Relaxed point defects in Be2Ge2As3P (C2)

Each is one defect in a periodic cell, named by the atoms that it adds and removes. Nearby atoms may have rearranged, and its site needn't be the most stable one. Unless it was free, the lattice is the bulk crystal's, which may come from another functional.

Fe in place of one Ge atom (As18Be12FeGe11P6, charge -1, atomic moments summing to 4.2 μB), loosely relaxed in r2SCAN:
48
Lattice="-3.6185 8.026 -4.7777 3.6185 8.026 4.7777 4.7479 0 -9.5715" pbc="T T T"
As 2.266 11.975 -10.652
As 2.272 6.657 -10.622
Be 0.522 8.023 -10.231
As 4.737 9.47 -9.574
Be 2.988 5.361 -8.927
Be 2.96 10.726 -8.913
As 1.227 9.328 -8.52
Fe 5.294 2.557 -7.755
Ge 5.336 7.96 -7.762
Ge 5.333 13.314 -7.763
P 3.535 1.156 -7.172
P 3.566 6.528 -7.18
P 3.569 11.879 -7.174
Ge 1.791 2.572 -6.599
Ge 1.799 7.96 -6.602
Ge 1.791 13.302 -6.6
As -0.091 6.653 -5.836
As 5.908 9.332 -5.843
As -0.099 11.998 -5.83
Be 4.155 5.335 -5.449
Be -1.818 8.041 -5.433
Be 4.175 10.708 -5.444
As 2.366 4.111 -4.796
As 2.392 9.473 -4.788
As 2.367 14.812 -4.779
Be 0.59 5.349 -4.129
Be 6.572 8.022 -4.122
Be 0.598 10.689 -4.129
As 4.838 6.631 -3.75
As -1.15 9.338 -3.724
As 4.863 12 -3.734
Ge 2.951 2.604 -2.976
Ge 2.954 7.947 -2.978
Ge 2.958 13.297 -2.97
P 1.183 1.176 -2.391
P 1.19 6.516 -2.396
P 1.178 11.874 -2.396
Ge -0.568 2.638 -1.795
Ge -0.583 7.962 -1.839
Ge -0.606 13.296 -1.797
As 3.494 9.32 -1.056
Be 1.775 5.363 -0.666
Be 1.764 10.702 -0.664
As 0.026 4.104 0.029
As 0.003 14.831 -0.003
Be 4.206 8.033 0.651
As 2.476 6.648 1.048
As 2.467 12 1.038

Fe in place of one Ge atom (As18Be12FeGe11P6, charge +1, atomic moments summing to 2.9 μB), loosely relaxed in r2SCAN:
48
Lattice="-3.6185 8.026 -4.7777 3.6185 8.026 4.7777 4.7479 0 -9.5715" pbc="T T T"
As 2.29 11.886 -10.673
As 2.29 6.645 -10.623
Be 0.566 8.042 -10.217
Be 2.996 5.372 -8.908
Be 2.983 10.715 -8.885
As 1.259 3.991 -8.51
As 1.247 9.322 -8.509
Fe 5.3 2.545 -7.773
Ge 5.351 7.975 -7.753
Ge 5.34 13.311 -7.765
P 3.59 6.53 -7.182
P 3.573 11.881 -7.169
P 3.566 1.192 -7.149
Ge 1.796 2.621 -6.593
Ge 1.805 7.963 -6.593
Ge 1.813 13.322 -6.601
As -0.081 6.67 -5.813
As 5.902 9.351 -5.835
As -0.105 12.016 -5.843
Be 4.163 5.339 -5.469
Be -1.848 8.066 -5.459
Be 4.167 10.735 -5.432
As 2.384 4.127 -4.782
As 2.387 9.467 -4.784
As 2.372 14.831 -4.791
Be 0.588 5.374 -4.118
Be 6.617 8.068 -4.146
Be 0.618 10.748 -4.146
As 4.881 6.637 -3.756
As -1.152 9.373 -3.716
Ge 2.966 2.61 -2.975
Ge 2.969 7.954 -2.983
Ge 2.971 13.34 -2.969
P 1.188 1.182 -2.406
P 1.19 6.532 -2.405
P 1.206 11.881 -2.407
Ge -0.574 2.631 -1.838
Ge -0.575 7.988 -1.807
Ge -0.581 13.288 -1.833
As 3.514 9.316 -1.063
Be 1.781 5.388 -0.673
Be 1.792 10.724 -0.673
As 0.037 4.032 0.03
As 0.022 9.485 0.008
As 0.001 14.811 -0.007
Be 4.222 8.049 0.641
As 2.477 6.645 1.039
As 2.481 12.012 1.026
